Relaxed crystal structures

Ba6Bi4O (P4/mnc), relaxed in r2SCAN+rVV10:
{"group": "P4/mnc", "cell": {"a": 9.24, "c": 10.032}, "sites": [["Ba", "4e", 0, 0, 0.2407], ["Ba", "8h", 0.1363, 0.3126, 0], ["Bi", "8g", 0.1352, 0.6352, 0.25], ["O", "2a", 0, 0, 0]]}

Cu4GeS2F4 (P4/mnc), relaxed in r2SCAN+rVV10:
{"group": "P4/mnc", "cell": {"a": 5.251, "c": 14.039}, "sites": [["Ge", "2a", 0, 0, 0], ["S", "4e", 0, 0, 0.1765], ["Cu", "8g", 0.1979, 0.6979, 0.25], ["F", "8h", 0.1813, 0.2801, 0]]}

Au4SnS2F4 (P4/mnc), relaxed in r2SCAN+rVV10:
{"group": "P4/mnc", "cell": {"a": 5.977, "c": 14.437}, "sites": [["Sn", "2a", 0, 0, 0], ["S", "4e", 0, 0, 0.1807], ["Au", "8g", 0.2507, 0.7507, 0.25], ["F", "8h", 0.171, 0.2739, 0]]}

Na4Pd2P4H (P4/mnc), relaxed in r2SCAN+rVV10:
{"group": "P4/mnc", "cell": {"a": 6.209, "c": 9.125}, "sites": [["H", "2a", 0, 0, 0], ["Pd", "4e", 0, 0, 0.2179], ["P", "8g", 0.126, 0.626, 0.25], ["Na", "8h", 0.1835, 0.33, 0]]}

Na4Rh2As4H (P4/mnc), relaxed in r2SCAN+rVV10:
{"group": "P4/mnc", "cell": {"a": 6.342, "c": 9.238}, "sites": [["H", "2a", 0, 0, 0], ["Rh", "4e", 0, 0, 0.2195], ["As", "8g", 0.1365, 0.6365, 0.25], ["Na", "8h", 0.1785, 0.3305, 0]]}

Na4Rh2As4F (P4/mnc), relaxed in r2SCAN+rVV10:
{"group": "P4/mnc", "cell": {"a": 6.228, "c": 10.339}, "sites": [["F", "2a", 0, 0, 0], ["Rh", "4e", 0, 0, 0.2626], ["As", "8g", 0.1372, 0.6372, 0.25], ["Na", "8h", 0.1812, 0.3048, 0]]}

Rh2Hg5As4 (P4/mnc), relaxed in r2SCAN+rVV10:
{"group": "P4/mnc", "cell": {"a": 6.267, "c": 11.697}, "sites": [["Hg", "2a", 0, 0, 0], ["Rh", "4e", 0, 0, 0.2425], ["As", "8g", 0.1371, 0.6371, 0.25], ["Hg", "8h", 0.2008, 0.4041, 0]]}

Na4Pd3Ge4 (P4/mnc), relaxed in r2SCAN+rVV10:
{"group": "P4/mnc", "cell": {"a": 6.313, "c": 10.602}, "sites": [["Pd", "2a", 0, 0, 0], ["Pd", "4e", 0, 0, 0.38], ["Na", "8g", 0.1637, 0.6637, 0.25], ["Ge", "8h", 0.1589, 0.3682, 0]]}

Na4Pt5H2 (P4/mnc), relaxed in r2SCAN+rVV10:
{"group": "P4/mnc", "cell": {"a": 5.956, "c": 9.667}, "sites": [["Pt", "2a", 0, 0, 0], ["H", "4e", 0, 0, 0.1706], ["Na", "8g", 0.185, 0.685, 0.25], ["Pt", "8h", 0.203, 0.4329, 0]]}

Na4Li2PtAs4 (P4/mnc), relaxed in r2SCAN+rVV10:
{"group": "P4/mnc", "cell": {"a": 6.562, "c": 9.293}, "sites": [["Pt", "2a", 0, 0, 0], ["Li", "4e", 0, 0, 0.3809], ["Na", "8g", 0.1588, 0.6588, 0.25], ["As", "8h", 0.1414, 0.3637, 0]]}

Na4Li2RhSb4 (P4/mnc), relaxed in r2SCAN+rVV10:
{"group": "P4/mnc", "cell": {"a": 7.127, "c": 9.663}, "sites": [["Rh", "2a", 0, 0, 0], ["Li", "4e", 0, 0, 0.3747], ["Na", "8g", 0.1573, 0.6573, 0.25], ["Sb", "8h", 0.1402, 0.3481, 0]]}

Na4RuH6 (P4/mnc), relaxed in r2SCAN+rVV10:
{"group": "P4/mnc", "cell": {"a": 6.509, "c": 6.753}, "sites": [["Ru", "2a", 0, 0, 0], ["H", "4e", 0, 0, 0.2562], ["Na", "8g", 0.1918, 0.6918, 0.25], ["H", "8h", 0.0594, 0.2607, 0]]}

Sr2XeF8 (P4/mnc), relaxed in r2SCAN+rVV10:
{"group": "P4/mnc", "cell": {"a": 5.695, "c": 11.335}, "sites": [["Xe", "2a", 0, 0, 0], ["Sr", "4e", 0, 0, 0.3323], ["F", "8g", 0.1829, 0.6829, 0.25], ["F", "8h", 0.1934, 0.2889, 0]]}

Na4RuP4H2 (P4/mnc), relaxed in r2SCAN:
{"group": "P4/mnc", "cell": {"a": 6.349, "c": 9.069}, "sites": [["Ru", "2a", 0, 0, 0], ["H", "4e", 0, 0, 0.1893], ["Na", "8g", 0.1867, 0.6867, 0.25], ["P", "8h", 0.107, 0.3725, 0]]}

Li4RuH6 (P4/mnc), relaxed in r2SCAN+rVV10:
{"group": "P4/mnc", "cell": {"a": 5.818, "c": 5.96}, "sites": [["Ru", "2a", 0, 0, 0], ["H", "4e", 0, 0, 0.2865], ["Li", "8g", 0.2051, 0.7051, 0.25], ["H", "8h", 0.0546, 0.2888, 0]]}

Na4RuH6 (P4/mnc), relaxed in r2SCAN:
{"group": "P4/mnc", "cell": {"a": 6.56, "c": 6.782}, "sites": [["Ru", "2a", 0, 0, 0], ["H", "4e", 0, 0, 0.2551], ["Na", "8g", 0.1956, 0.6956, 0.25], ["H", "8h", 0.0552, 0.2593, 0]]}
